Relaxed structures from a DFT study of an N vacancy near the interface of pseudomorphic Al0.25Ga0.75N on GaN(0001)

They can include metastable forms and reference structures, such as a clean host or a free molecule. Learned potentials proposed many of the starting structures, and made any amorphous part.

A periodic cell (Al20Ga140N159, charge -2, net moment 1 μB), relaxed in r2SCAN:
319
Lattice="12.7344 0 0 0 11.0283 0 0 0 25.7721" pbc="T T T"
N 3.16 1.84 0.674
N 6.341 1.83 0.716
N 9.529 1.822 0.656
N 12.712 1.799 0.678
N 1.554 4.574 0.698
N 4.738 4.582 0.725
N 7.924 4.585 0.707
N 11.098 4.592 0.677
N 3.155 7.334 0.727
N 6.347 7.345 0.67
N 9.532 7.342 0.71
N 12.728 7.33 0.673
N 1.577 10.092 0.716
N 4.752 10.104 0.72
N 7.943 10.098 0.713
N 11.127 10.081 0.71
Ga 1.579 0.91 1.343
Ga 7.941 0.913 1.342
Ga 11.115 0.898 1.33
Ga 12.682 3.644 1.288
Ga 9.52 3.657 1.328
Ga 7.935 6.426 1.343
Ga 11.134 6.424 1.339
Ga 6.346 9.179 1.348
Ga 4.739 0.921 1.358
Ga 3.133 3.671 1.38
Ga 6.334 3.668 1.358
Ga 1.566 6.393 1.381
Ga 4.761 6.426 1.353
Ga 3.164 9.174 1.364
Ga 9.533 9.175 1.355
Ga 12.723 9.159 1.355
N 12.602 3.595 3.181
N 1.581 0.91 3.292
N 4.735 0.932 3.312
N 7.932 0.911 3.292
N 11.101 0.871 3.278
N 3.107 3.698 3.337
N 6.327 3.673 3.301
N 9.495 3.654 3.275
N 1.58 6.357 3.339
N 4.77 6.433 3.298
N 7.944 6.427 3.295
N 11.14 6.424 3.289
N -0.001 9.151 3.311
N 3.17 9.174 3.307
N 6.348 9.191 3.3
N 9.533 9.171 3.301
Ga 6.342 1.837 3.94
Ga 9.531 1.821 3.928
Ga 12.693 1.798 3.899
Ga 7.925 4.586 3.936
Ga 11.092 4.573 3.898
Ga 9.549 7.334 3.936
Ga 6.357 7.353 3.943
Ga 1.584 10.102 3.943
Ga 4.753 10.117 3.946
Ga 7.947 10.103 3.936
Ga 11.137 10.072 3.94
Ga 3.146 1.874 3.98
Ga 4.732 4.596 3.95
Ga 0.021 7.303 3.978
Ga 3.166 7.327 3.953
Ga 1.397 4.479 4.066
N 12.709 1.791 5.849
N 11.107 4.593 5.849
N 9.551 1.823 5.88
N 6.37 1.853 5.893
N 3.148 1.987 5.932
N 4.844 4.635 5.888
N 7.973 4.599 5.888
N 0.12 7.258 5.93
N 9.588 7.346 5.888
N 3.257 7.414 5.89
N 6.409 7.386 5.893
N 1.609 10.13 5.895
N 7.975 10.115 5.889
N 11.171 10.065 5.892
N 4.78 10.174 5.898
Ga 0.093 3.72 6.25
Ga 7.956 0.923 6.523
Ga 11.147 0.894 6.514
Ga 1.595 0.961 6.516
Ga 4.742 1.001 6.531
Ga 6.383 3.689 6.531
Ga 9.562 3.666 6.515
Ga 7.99 6.438 6.521
Ga 11.197 6.415 6.513
Ga 4.821 6.465 6.527
Ga 0.052 9.137 6.525
Ga 3.202 9.223 6.532
Ga 6.37 9.225 6.526
Ga 9.566 9.18 6.525
Ga 3.132 3.965 6.604
Ga 1.819 6.263 6.605
N 0.064 3.71 8.347
N 1.611 0.931 8.475
N 4.791 0.938 8.486
N 7.972 0.929 8.48
N 11.159 0.93 8.469
N 6.396 3.69 8.492
N 9.578 3.681 8.471
N 7.983 6.443 8.479
N 11.167 6.444 8.472
N 4.804 6.452 8.492
N 0.018 9.2 8.48
N 3.205 9.212 8.493
N 6.383 9.207 8.482
N 9.567 9.198 8.484
N 3.229 3.685 8.563
N 1.62 6.473 8.564
Ga 9.569 1.846 9.104
Ga 0.024 1.882 9.055
Ga 3.2 1.851 9.119
Ga 6.382 1.852 9.118
Ga 1.619 4.613 9.117
Ga 4.809 4.615 9.141
Ga 7.992 4.605 9.113
Ga 11.199 4.593 9.055
Ga 0.02 7.366 9.117
Ga 3.216 7.377 9.141
Ga 6.393 7.367 9.115
Ga 9.578 7.354 9.11
Ga 1.604 10.127 9.112
Ga 4.794 10.131 9.116
Ga 7.976 10.12 9.114
Ga 11.165 10.122 9.106
N 0.013 1.856 11.037
N 11.166 4.6 11.037
N 3.197 1.841 11.082
N 6.382 1.846 11.079
N 9.564 1.846 11.061
N 1.605 4.604 11.085
N 4.799 4.613 11.098
N 7.983 4.606 11.073
N 0.009 7.365 11.08
N 3.209 7.366 11.098
N 6.388 7.364 11.073
N 9.569 7.357 11.071
N 1.601 10.122 11.075
N 4.795 10.123 11.078
N 7.973 10.12 11.074
N 11.16 10.122 11.068
Ga 1.599 0.934 11.698
Ga 4.787 0.93 11.714
Ga 7.976 0.929 11.707
Ga 11.161 0.934 11.69
Ga 0.015 3.684 11.692
Ga 3.199 3.683 11.704
Ga 6.39 3.686 11.704
Ga 9.577 3.685 11.692
Ga 1.604 6.445 11.703
Ga 4.799 6.449 11.723
Ga 7.976 6.443 11.708
Ga 11.161 6.434 11.697
Ga 0.012 9.199 11.709
Ga 3.198 9.208 11.704
Ga 6.383 9.199 11.711
Ga 9.568 9.198 11.693
N 0.008 3.681 13.646
N 9.561 9.195 13.645
N 1.628 0.945 13.668
N 4.755 0.943 13.678
N 8.001 0.943 13.671
N 11.123 0.944 13.661
N 3.195 3.647 13.674
N 9.564 3.646 13.662
N 6.381 3.681 13.654
N 1.571 6.458 13.673
N 4.819 6.46 13.685
N 7.938 6.457 13.673
N 11.183 6.452 13.666
N 0.009 9.161 13.674
N 3.193 9.201 13.655
N 6.377 9.161 13.676
Ga 0.007 1.845 14.283
Al 3.19 1.844 14.269
Ga 6.378 1.843 14.287
Al 9.562 1.844 14.265
Ga 1.601 4.601 14.28
Ga 4.786 4.6 14.286
Ga 7.972 4.6 14.283
Ga 11.153 4.599 14.283
Al 0.008 7.356 14.267
Ga 3.191 7.36 14.285
Al 6.379 7.359 14.277
Ga 9.562 7.357 14.281
Ga 1.599 10.118 14.284
Ga 4.785 10.116 14.289
Ga 7.97 10.114 14.284
Ga 11.151 10.117 14.28
N 3.186 1.84 16.167
N 9.555 1.841 16.163
N 0.002 1.876 16.243
N 6.371 1.876 16.246
N 1.563 4.579 16.243
N 4.81 4.579 16.246
N 7.932 4.579 16.244
N 11.176 4.579 16.243
N 0.002 7.354 16.165
N 3.186 7.391 16.246
N 6.372 7.355 16.172
N 9.555 7.391 16.242
N 1.626 10.094 16.245
N 4.748 10.093 16.248
N 7.993 10.094 16.244
N 11.113 10.095 16.241
Ga 1.6 0.925 16.845
Ga 4.771 0.925 16.846
Ga 7.968 0.925 16.844
Ga 11.138 0.924 16.844
Al 0.002 3.678 16.84
Ga 3.185 3.671 16.844
Al 6.37 3.678 16.842
Ga 9.553 3.67 16.845
Ga 1.588 6.438 16.843
Ga 4.784 6.439 16.846
Ga 7.957 6.438 16.846
Ga 11.152 6.439 16.844
Ga 0.002 9.185 16.842
Al 3.185 9.192 16.843
Ga 6.37 9.186 16.849
Al 9.553 9.192 16.84
N 6.363 3.674 18.734
N 12.731 3.674 18.733
N 3.181 9.188 18.735
N 9.547 9.188 18.733
N 1.622 0.936 18.804
N 4.739 0.937 18.805
N 7.988 0.936 18.803
N 11.105 0.936 18.803
N 3.18 3.636 18.804
N 9.547 3.635 18.804
N 1.556 6.451 18.803
N 4.805 6.451 18.805
N 7.922 6.451 18.805
N 11.172 6.451 18.803
N 12.731 9.15 18.802
N 6.364 9.15 18.807
Al 3.18 1.836 19.407
Ga 6.363 1.843 19.409
Al 9.546 1.835 19.405
Ga 12.73 1.842 19.407
Ga 1.582 4.59 19.407
Ga 4.777 4.59 19.409
Ga 7.948 4.59 19.408
Ga 11.144 4.59 19.406
Al 6.362 7.35 19.41
Ga 3.18 7.357 19.41
Ga 9.547 7.357 19.407
Al 12.731 7.35 19.405
Ga 1.594 10.103 19.409
Ga 4.765 10.104 19.412
Ga 7.961 10.104 19.409
Ga 11.133 10.102 19.407
N 3.175 1.833 21.294
N 9.539 1.831 21.292
N 6.355 7.347 21.299
N 12.726 7.347 21.292
N 6.355 1.871 21.367
N 12.725 1.868 21.364
N 1.548 4.57 21.364
N 4.797 4.572 21.367
N 7.912 4.571 21.366
N 11.164 4.571 21.364
N 3.175 7.385 21.367
N 9.54 7.385 21.364
N 1.617 10.082 21.366
N 4.731 10.085 21.37
N 7.981 10.085 21.367
N 11.1 10.081 21.364
Ga 1.591 0.915 21.97
Ga 4.757 0.918 21.977
Ga 7.953 0.917 21.973
Ga 11.123 0.913 21.966
Ga 3.172 3.662 21.972
Al 6.353 3.671 21.976
Ga 9.536 3.661 21.966
Al 12.723 3.669 21.969
Ga 1.575 6.431 21.972
Ga 4.77 6.431 21.979
Ga 7.941 6.432 21.973
Ga 11.14 6.434 21.968
Al 3.174 9.182 21.979
Ga 6.356 9.177 21.976
Al 9.54 9.184 21.973
Ga 12.725 9.175 21.974
N 1.618 0.926 23.922
N 4.721 0.932 23.931
N 7.973 0.93 23.926
N 11.086 0.923 23.918
N 3.166 3.626 23.924
N 9.526 3.624 23.917
N 6.343 3.668 23.866
N 12.715 3.664 23.857
N 1.542 6.443 23.924
N 4.793 6.443 23.935
N 7.907 6.446 23.927
N 11.164 6.451 23.92
N 6.35 9.142 23.931
N 12.722 9.137 23.928
N 3.17 9.177 23.87
N 9.534 9.181 23.863
Ga 6.347 1.834 24.54
Al 9.532 1.826 24.536
Ga 12.717 1.821 24.515
Ga 1.57 4.583 24.53
Ga 4.755 4.582 24.547
Ga 7.933 4.584 24.532
Ga 11.12 4.588 24.514
Ga 3.163 7.344 24.549
Al 6.35 7.344 24.547
Ga 9.535 7.347 24.534
Al 12.724 7.339 24.549
Ga 1.582 10.095 24.54
Ga 4.754 10.1 24.543
Ga 7.947 10.098 24.537
Ga 11.125 10.091 24.535
Al 3.166 1.833 24.55

A periodic cell (Al20Ga140N159, charge -4, net moment 1 μB), relaxed in r2SCAN:
319
Lattice="12.7344 0 0 0 11.0283 0 0 0 25.7721" pbc="T T T"
N 12.715 7.381 0.632
N 0.007 1.871 0.719
N 3.186 1.851 0.655
N 6.372 1.856 0.713
N 9.554 1.856 0.67
N 1.599 4.62 0.688
N 4.784 4.609 0.7
N 7.963 4.604 0.719
N 11.16 4.604 0.718
N 3.205 7.38 0.675
N 6.371 7.363 0.664
N 9.55 7.368 0.711
N 1.596 10.125 0.702
N 4.779 10.124 0.707
N 7.963 10.122 0.714
N 11.139 10.133 0.709
Ga 1.6 0.94 1.348
Ga 4.77 0.939 1.346
Ga 3.181 3.691 1.349
Ga 4.778 6.446 1.344
Ga 11.152 6.448 1.345
Ga 1.588 6.477 1.291
Ga 0 9.203 1.337
Ga 6.367 9.194 1.347
Ga 7.968 0.938 1.351
Ga 11.148 0.948 1.354
Ga 0.034 3.712 1.401
Ga 6.364 3.693 1.37
Ga 9.565 3.688 1.361
Ga 7.955 6.448 1.351
Ga 3.185 9.204 1.353
Ga 9.556 9.205 1.36
N 1.584 6.554 3.181
N 1.594 0.935 3.288
N 4.782 0.929 3.288
N 7.966 0.929 3.3
N 11.15 0.953 3.298
N 0.059 3.727 3.341
N 3.185 3.684 3.27
N 6.367 3.69 3.314
N 9.568 3.692 3.308
N 4.771 6.438 3.289
N 7.956 6.441 3.298
N 11.141 6.442 3.287
N 3.191 9.22 3.293
N 6.369 9.19 3.295
N 9.554 9.201 3.305
N 12.723 9.23 3.277
Ga 6.365 1.847 3.942
Ga 3.183 1.861 3.942
Ga 9.558 1.855 3.949
Ga 6.355 7.347 3.944
Ga 3.168 7.369 3.927
Ga 9.556 7.354 3.943
Ga 12.732 7.385 3.914
Ga 1.589 10.128 3.934
Ga 4.776 10.121 3.942
Ga 7.957 10.114 3.941
Ga 11.145 10.14 3.943
Ga 0.021 1.885 3.963
Ga 4.74 4.591 3.966
Ga 7.965 4.6 3.95
Ga 11.187 4.603 3.977
Ga 1.654 4.76 4.108
N 3.211 1.734 5.873
N 6.368 1.824 5.893
N 9.542 1.838 5.898
N 12.729 1.826 5.899
N 4.69 4.546 5.914
N 7.947 4.575 5.9
N 11.195 4.564 5.918
N 3.153 7.34 5.875
N 6.345 7.318 5.894
N 9.535 7.335 5.893
N 12.664 7.417 5.852
N 1.581 10.097 5.884
N 4.78 10.074 5.891
N 7.95 10.097 5.893
N 11.12 10.128 5.892
Ga 1.482 6.246 6.31
Ga 1.586 0.91 6.518
Ga 4.784 0.885 6.526
Ga 7.958 0.913 6.527
Ga 11.147 0.938 6.528
Ga 2.914 3.597 6.513
Ga 6.316 3.668 6.525
Ga 9.582 3.679 6.527
Ga 4.717 6.391 6.511
Ga 7.945 6.412 6.524
Ga 11.156 6.406 6.512
Ga 3.163 9.157 6.516
Ga 6.359 9.157 6.521
Ga 9.55 9.177 6.52
Ga 12.719 9.2 6.518
Ga 0.274 3.716 6.615
N 1.589 6.394 8.418
N 1.588 0.898 8.488
N 4.778 0.894 8.487
N 7.956 0.905 8.486
N 11.135 0.9 8.49
N 3.199 3.647 8.534
N 6.365 3.659 8.488
N 9.541 3.663 8.488
N 4.77 6.415 8.477
N 7.953 6.418 8.483
N 11.133 6.418 8.479
N 3.179 9.173 8.48
N 6.366 9.171 8.481
N 9.544 9.175 8.482
N 12.729 9.177 8.479
N 12.702 3.641 8.601
Ga 3.182 1.821 9.116
Ga 6.36 1.823 9.113
Ga 9.55 1.828 9.113
Ga 12.729 1.81 9.135
Ga 1.591 4.575 9.104
Ga 4.764 4.575 9.108
Ga 7.953 4.579 9.108
Ga 11.132 4.582 9.124
Ga 0.018 7.317 9.07
Ga 3.154 7.315 9.073
Ga 6.354 7.331 9.104
Ga 9.55 7.334 9.107
Ga 1.587 10.091 9.108
Ga 4.769 10.086 9.109
Ga 7.953 10.095 9.11
Ga 11.14 10.092 9.11
N 3.181 1.815 11.083
N 6.364 1.823 11.078
N 9.547 1.827 11.075
N 12.732 1.807 11.102
N 1.594 4.587 11.089
N 4.776 4.587 11.083
N 7.957 4.584 11.075
N 11.125 4.591 11.095
N 3.179 7.334 11.058
N 6.364 7.34 11.066
N 9.545 7.339 11.072
N 12.733 7.337 11.051
N 1.587 10.093 11.075
N 4.775 10.095 11.074
N 7.952 10.1 11.073
N 11.139 10.095 11.075
Ga 1.593 0.899 11.715
Ga 4.771 0.904 11.707
Ga 7.957 0.909 11.706
Ga 11.136 0.903 11.713
Ga 3.182 3.662 11.697
Ga 6.363 3.666 11.696
Ga 9.545 3.665 11.712
Ga 12.731 3.664 11.682
Ga 1.587 6.422 11.697
Ga 4.769 6.424 11.699
Ga 7.953 6.422 11.702
Ga 11.144 6.428 11.702
Ga 3.18 9.169 11.685
Ga 6.364 9.174 11.703
Ga 9.546 9.177 11.693
Ga 12.732 9.168 11.696
N 12.732 3.667 13.646
N 3.183 9.181 13.644
N 9.548 9.182 13.647
N 1.623 0.925 13.682
N 4.745 0.927 13.676
N 7.989 0.928 13.674
N 11.106 0.927 13.68
N 3.184 3.63 13.673
N 9.547 3.631 13.679
N 6.367 3.667 13.651
N 1.558 6.446 13.671
N 4.805 6.445 13.671
N 7.926 6.443 13.671
N 11.173 6.447 13.673
N 6.367 9.145 13.671
N 12.732 9.145 13.668
Al 3.183 1.83 14.269
Ga 6.366 1.83 14.284
Al 9.548 1.83 14.273
Ga 12.733 1.832 14.28
Ga 1.59 4.587 14.274
Ga 4.774 4.587 14.278
Ga 7.956 4.588 14.284
Ga 11.143 4.588 14.277
Al -0.001 7.345 14.268
Ga 3.182 7.345 14.279
Al 6.365 7.344 14.268
Ga 9.549 7.345 14.281
Ga 1.591 10.098 14.281
Ga 4.773 10.099 14.28
Ga 7.958 10.101 14.282
Ga 11.141 10.099 14.282
N 3.184 1.835 16.166
N 9.549 1.835 16.169
N 6.367 1.871 16.246
N 12.733 1.871 16.243
N 1.559 4.574 16.24
N 4.807 4.574 16.243
N 7.926 4.575 16.246
N 11.173 4.574 16.242
N 6.367 7.349 16.165
N 12.733 7.349 16.166
N 3.183 7.386 16.243
N 9.549 7.386 16.244
N 1.622 10.086 16.244
N 4.743 10.087 16.243
N 7.99 10.088 16.244
N 11.11 10.087 16.244
Ga 1.597 0.92 16.84
Ga 4.768 0.92 16.843
Ga 7.965 0.92 16.846
Ga 11.136 0.92 16.843
Al -0.001 3.674 16.836
Ga 3.183 3.666 16.84
Al 6.367 3.674 16.84
Ga 9.55 3.666 16.843
Ga 1.585 6.433 16.84
Ga 4.781 6.434 16.841
Ga 7.952 6.434 16.844
Ga 11.148 6.434 16.842
Ga -0.001 9.179 16.843
Al 3.183 9.187 16.838
Ga 6.367 9.18 16.843
Al 9.55 9.187 16.84
N 0.001 3.678 18.729
N 6.369 3.677 18.732
N 3.185 9.193 18.73
N 9.551 9.192 18.732
N 1.627 0.941 18.8
N 4.744 0.94 18.803
N 7.994 0.94 18.805
N 11.109 0.941 18.803
N 3.185 3.639 18.801
N 9.552 3.639 18.803
N 1.559 6.455 18.801
N 4.811 6.454 18.802
N 7.927 6.454 18.803
N 11.177 6.454 18.802
N 0 9.154 18.803
N 6.369 9.153 18.803
Ga 0.001 1.848 19.405
Al 3.185 1.84 19.404
Ga 6.369 1.847 19.408
Al 9.552 1.841 19.408
Ga 1.587 4.593 19.404
Ga 4.783 4.593 19.405
Ga 7.955 4.594 19.408
Ga 11.15 4.593 19.405
Al 0 7.355 19.404
Ga 3.185 7.361 19.404
Al 6.369 7.355 19.405
Ga 9.552 7.362 19.407
Ga 1.599 10.109 19.404
Ga 4.771 10.108 19.406
Ga 7.966 10.108 19.409
Ga 11.136 10.109 19.407
N 3.186 1.844 21.29
N 9.552 1.846 21.295
N -0.001 7.36 21.29
N 6.371 7.36 21.291
N 0.001 1.884 21.362
N 6.37 1.884 21.366
N 1.56 4.582 21.36
N 4.812 4.581 21.361
N 7.928 4.582 21.366
N 11.177 4.581 21.362
N 3.186 7.399 21.36
N 9.551 7.399 21.364
N 1.627 10.099 21.36
N 4.745 10.098 21.362
N 7.994 10.097 21.367
N 11.108 10.099 21.364
Ga 1.599 0.932 21.972
Ga 4.771 0.931 21.972
Ga 7.968 0.931 21.977
Ga 11.138 0.933 21.976
Al 0.001 3.683 21.97
Ga 3.186 3.675 21.968
Al 6.371 3.683 21.974
Ga 9.553 3.676 21.977
Ga 1.586 6.445 21.966
Ga 4.786 6.444 21.966
Ga 7.954 6.444 21.975
Ga 11.149 6.442 21.97
Ga 0.001 9.192 21.967
Al 3.186 9.201 21.966
Ga 6.369 9.189 21.974
Al 9.552 9.198 21.975
N 1.628 0.954 23.922
N 4.745 0.952 23.924
N 7.999 0.951 23.93
N 11.112 0.956 23.929
N 3.189 3.646 23.917
N 9.556 3.647 23.93
N 0.003 3.688 23.855
N 6.374 3.686 23.861
N 1.559 6.47 23.915
N 4.819 6.463 23.913
N 7.927 6.463 23.928
N 11.176 6.461 23.919
N 0.001 9.168 23.916
N 3.187 9.209 23.85
N 6.371 9.159 23.926
N 9.554 9.201 23.863
Ga 0.005 1.862 24.547
Al 3.186 1.851 24.542
Ga 6.371 1.856 24.541
Ga 1.591 4.605 24.528
Ga 4.784 4.604 24.533
Ga 7.959 4.602 24.545
Ga 11.156 4.602 24.546
Ga 3.194 7.374 24.516
Al 6.37 7.362 24.545
Ga 9.554 7.367 24.539
Al 12.73 7.369 24.526
Ga 1.599 10.121 24.532
Ga 4.774 10.119 24.536
Ga 7.966 10.117 24.541
Ga 11.141 10.123 24.537
Al 9.555 1.851 24.551

A periodic cell (Al20Ga140N159, charge -3), relaxed in r2SCAN:
319
Lattice="12.7344 0 0 0 11.0283 0 0 0 25.7721" pbc="T T T"
N 12.71 7.39 0.63
N 0.001 1.876 0.72
N 3.179 1.876 0.675
N 6.367 1.865 0.718
N 9.548 1.863 0.671
N 1.587 4.632 0.695
N 4.766 4.61 0.719
N 7.955 4.61 0.722
N 11.151 4.611 0.718
N 3.204 7.391 0.675
N 6.368 7.371 0.664
N 9.547 7.373 0.711
N 1.591 10.135 0.7
N 4.778 10.139 0.706
N 7.959 10.129 0.713
N 11.134 10.138 0.706
Ga 1.595 0.947 1.345
Ga 7.963 0.943 1.348
Ga 4.765 0.952 1.347
Ga 11.139 0.952 1.346
Ga 1.585 6.494 1.275
Ga 4.778 6.454 1.339
Ga 7.952 6.454 1.347
Ga 11.148 6.453 1.341
Ga 3.185 9.219 1.34
Ga 6.364 9.203 1.342
Ga 12.729 9.213 1.329
Ga 0.02 3.716 1.389
Ga 3.157 3.711 1.379
Ga 6.357 3.7 1.373
Ga 9.557 3.693 1.36
Ga 9.551 9.209 1.355
N 1.59 6.584 3.169
N 1.593 0.942 3.289
N 7.959 0.936 3.3
N 4.768 0.956 3.293
N 11.142 0.952 3.293
N 0.05 3.727 3.339
N 3.128 3.729 3.334
N 6.351 3.701 3.322
N 9.564 3.697 3.315
N 4.776 6.444 3.287
N 7.956 6.446 3.296
N 11.145 6.443 3.289
N 3.195 9.241 3.28
N 6.365 9.201 3.294
N 9.551 9.203 3.302
N 12.721 9.237 3.275
Ga 0.011 1.872 3.946
Ga 6.362 1.856 3.943
Ga 9.553 1.856 3.947
Ga 7.958 4.606 3.95
Ga 3.191 7.4 3.898
Ga 6.361 7.358 3.94
Ga 9.556 7.356 3.937
Ga 12.727 7.398 3.904
Ga 1.59 10.132 3.925
Ga 4.778 10.142 3.936
Ga 7.957 10.119 3.938
Ga 11.139 10.139 3.937
Ga 3.168 1.877 3.951
Ga 4.731 4.606 3.976
Ga 11.183 4.604 3.976
Ga 1.586 4.818 4.065
N 3.215 7.381 5.848
N 3.192 1.77 5.888
N 6.367 1.832 5.894
N 9.55 1.83 5.896
N 12.721 1.758 5.883
N 4.653 4.546 5.928
N 11.263 4.543 5.928
N 7.959 4.571 5.902
N 6.362 7.321 5.891
N 9.557 7.319 5.889
N 12.715 7.373 5.854
N 1.592 10.081 5.876
N 4.789 10.101 5.886
N 7.958 10.095 5.891
N 11.129 10.092 5.887
Ga 1.605 6.313 6.255
Ga 1.591 0.878 6.522
Ga 4.781 0.906 6.53
Ga 7.957 0.913 6.528
Ga 11.134 0.897 6.53
Ga 6.315 3.671 6.529
Ga 9.603 3.669 6.529
Ga 4.745 6.398 6.514
Ga 7.959 6.41 6.526
Ga 11.175 6.396 6.514
Ga 0 9.177 6.516
Ga 3.187 9.181 6.515
Ga 6.364 9.166 6.52
Ga 9.551 9.162 6.52
Ga 0.259 3.576 6.597
Ga 2.918 3.592 6.607
N 1.593 6.36 8.348
N 1.591 0.888 8.487
N 4.778 0.889 8.488
N 7.958 0.9 8.484
N 11.139 0.888 8.488
N 6.368 3.656 8.487
N 9.55 3.655 8.484
N 4.777 6.408 8.473
N 7.959 6.413 8.482
N 11.141 6.408 8.473
N 0.002 9.162 8.473
N 3.182 9.162 8.475
N 6.369 9.167 8.477
N 9.549 9.166 8.48
N 3.204 3.634 8.568
N 12.714 3.634 8.564
Ga 3.186 1.799 9.137
Ga 6.364 1.817 9.118
Ga 9.553 1.818 9.115
Ga 12.731 1.798 9.138
Ga 1.593 4.565 9.115
Ga 4.777 4.573 9.121
Ga 7.96 4.574 9.109
Ga 11.139 4.572 9.12
Ga 0.029 7.302 9.055
Ga 3.156 7.301 9.057
Ga 6.362 7.329 9.107
Ga 9.556 7.327 9.109
Ga 1.591 10.08 9.111
Ga 4.775 10.079 9.112
Ga 7.957 10.089 9.111
Ga 11.145 10.078 9.112
N 0.008 7.326 11.035
N 3.174 7.323 11.04
N -0.001 1.805 11.096
N 3.181 1.807 11.093
N 6.365 1.817 11.079
N 9.551 1.82 11.073
N 1.593 4.582 11.085
N 4.779 4.582 11.086
N 7.961 4.578 11.073
N 11.133 4.581 11.085
N 6.366 7.335 11.066
N 9.55 7.331 11.071
N 1.588 10.087 11.072
N 4.777 10.088 11.073
N 7.956 10.094 11.073
N 11.144 10.087 11.073
Ga 1.592 0.891 11.721
Ga 4.775 0.896 11.715
Ga 7.96 0.903 11.709
Ga 11.138 0.896 11.714
Ga 3.184 3.656 11.702
Ga 6.368 3.66 11.701
Ga 9.549 3.658 11.711
Ga 12.732 3.658 11.691
Ga 1.589 6.416 11.703
Ga 4.77 6.42 11.698
Ga 7.956 6.416 11.704
Ga 11.15 6.42 11.697
Ga 0.001 9.157 11.694
Ga 3.181 9.16 11.682
Ga 6.367 9.169 11.706
Ga 9.549 9.171 11.694
N -0.001 3.662 13.649
N 3.184 9.174 13.64
N 9.55 9.178 13.647
N 1.622 0.92 13.683
N 4.746 0.922 13.679
N 7.99 0.925 13.674
N 11.108 0.922 13.678
N 3.184 3.626 13.673
N 9.55 3.627 13.677
N 6.368 3.663 13.653
N 1.56 6.441 13.671
N 4.804 6.442 13.668
N 7.927 6.439 13.671
N 11.176 6.442 13.668
N -0.001 9.138 13.665
N 6.368 9.142 13.672
Al 3.184 1.826 14.272
Ga 6.368 1.827 14.287
Al 9.549 1.826 14.274
Ga 12.733 1.827 14.284
Ga 1.591 4.583 14.279
Ga 4.774 4.585 14.28
Ga 7.958 4.584 14.286
Ga 11.144 4.585 14.28
Al 0 7.34 14.27
Ga 3.183 7.341 14.283
Al 6.366 7.34 14.268
Ga 9.551 7.341 14.281
Ga 1.592 10.091 14.281
Ga 4.773 10.094 14.282
Ga 7.959 10.097 14.284
Ga 11.143 10.094 14.282
N 3.183 1.833 16.168
N 9.549 1.833 16.169
N 6.367 1.869 16.247
N 12.732 1.869 16.245
N 1.559 4.572 16.242
N 4.806 4.573 16.243
N 7.927 4.573 16.246
N 11.172 4.573 16.243
N 6.366 7.347 16.165
N 12.733 7.347 16.166
N 3.182 7.384 16.244
N 9.55 7.383 16.243
N 1.622 10.084 16.244
N 4.742 10.085 16.244
N 7.989 10.086 16.245
N 11.11 10.085 16.244
Ga 1.597 0.918 16.842
Ga 4.768 0.918 16.845
Ga 7.964 0.918 16.847
Ga 11.135 0.918 16.845
Al -0.001 3.672 16.839
Ga 3.183 3.665 16.843
Al 6.366 3.672 16.841
Ga 9.55 3.665 16.845
Ga 1.584 6.432 16.843
Ga 4.781 6.432 16.843
Ga 7.952 6.433 16.844
Ga 11.147 6.432 16.844
Ga -0.001 9.178 16.845
Al 3.183 9.185 16.841
Ga 6.366 9.178 16.844
Al 9.55 9.186 16.84
N -0.001 3.679 18.731
N 6.367 3.678 18.733
N 3.184 9.193 18.733
N 9.55 9.193 18.732
N 1.625 0.942 18.802
N 4.742 0.941 18.805
N 7.992 0.941 18.806
N 11.108 0.941 18.804
N 3.183 3.64 18.803
N 9.55 3.64 18.804
N 1.557 6.455 18.803
N 4.809 6.455 18.803
N 7.925 6.455 18.804
N 11.175 6.455 18.803
N -0.001 9.155 18.804
N 6.367 9.154 18.804
Ga -0.001 1.848 19.407
Al 3.183 1.841 19.406
Ga 6.367 1.848 19.41
Al 9.55 1.842 19.409
Ga 1.585 4.594 19.406
Ga 4.781 4.594 19.407
Ga 7.952 4.594 19.409
Ga 11.147 4.594 19.406
Ga 3.184 7.362 19.406
Al 6.367 7.355 19.406
Ga 9.549 7.362 19.407
Al 12.733 7.356 19.405
Ga 1.597 10.111 19.405
Ga 4.77 10.11 19.407
Ga 7.964 10.109 19.409
Ga 11.134 10.11 19.407
N 3.183 1.848 21.293
N 9.549 1.849 21.297
N 6.367 7.362 21.293
N 12.731 7.363 21.291
N 6.366 1.887 21.369
N 12.733 1.887 21.364
N 1.557 4.585 21.363
N 4.809 4.584 21.364
N 7.924 4.585 21.368
N 11.173 4.584 21.363
N 3.184 7.402 21.363
N 9.548 7.401 21.364
N 1.624 10.103 21.362
N 4.743 10.103 21.364
N 7.991 10.101 21.367
N 11.105 10.102 21.364
Ga 1.597 0.937 21.974
Ga 4.767 0.936 21.975
Ga 7.965 0.934 21.976
Ga 11.134 0.936 21.975
Ga 3.183 3.679 21.971
Al 6.366 3.687 21.977
Ga 9.549 3.679 21.976
Al 12.732 3.687 21.971
Ga 1.584 6.448 21.967
Ga 4.784 6.445 21.968
Ga 7.951 6.446 21.974
Ga 11.146 6.445 21.968
Al 3.183 9.205 21.966
Ga 6.366 9.192 21.972
Al 9.549 9.201 21.973
Ga 12.732 9.196 21.965
N 1.627 0.962 23.928
N 4.738 0.962 23.93
N 7.993 0.956 23.93
N 11.107 0.961 23.929
N 3.183 3.654 23.922
N 6.365 3.693 23.867
N 9.55 3.652 23.931
N 12.732 3.694 23.858
N 1.555 6.475 23.918
N 4.816 6.465 23.919
N 7.923 6.467 23.928
N 11.172 6.466 23.918
N 3.185 9.216 23.852
N 6.367 9.165 23.926
N 9.549 9.206 23.862
N 12.732 9.174 23.915
Ga -0.001 1.867 24.544
Ga 6.367 1.862 24.542
Al 9.549 1.857 24.549
Ga 1.586 4.611 24.528
Ga 4.774 4.607 24.543
Ga 7.954 4.607 24.544
Ga 11.149 4.608 24.542
Ga 3.192 7.38 24.512
Al 6.367 7.367 24.543
Ga 9.55 7.372 24.536
Al 12.725 7.376 24.522
Ga 1.595 10.128 24.527
Ga 4.772 10.128 24.532
Ga 7.962 10.123 24.537
Ga 11.136 10.128 24.532
Al 3.181 1.863 24.551
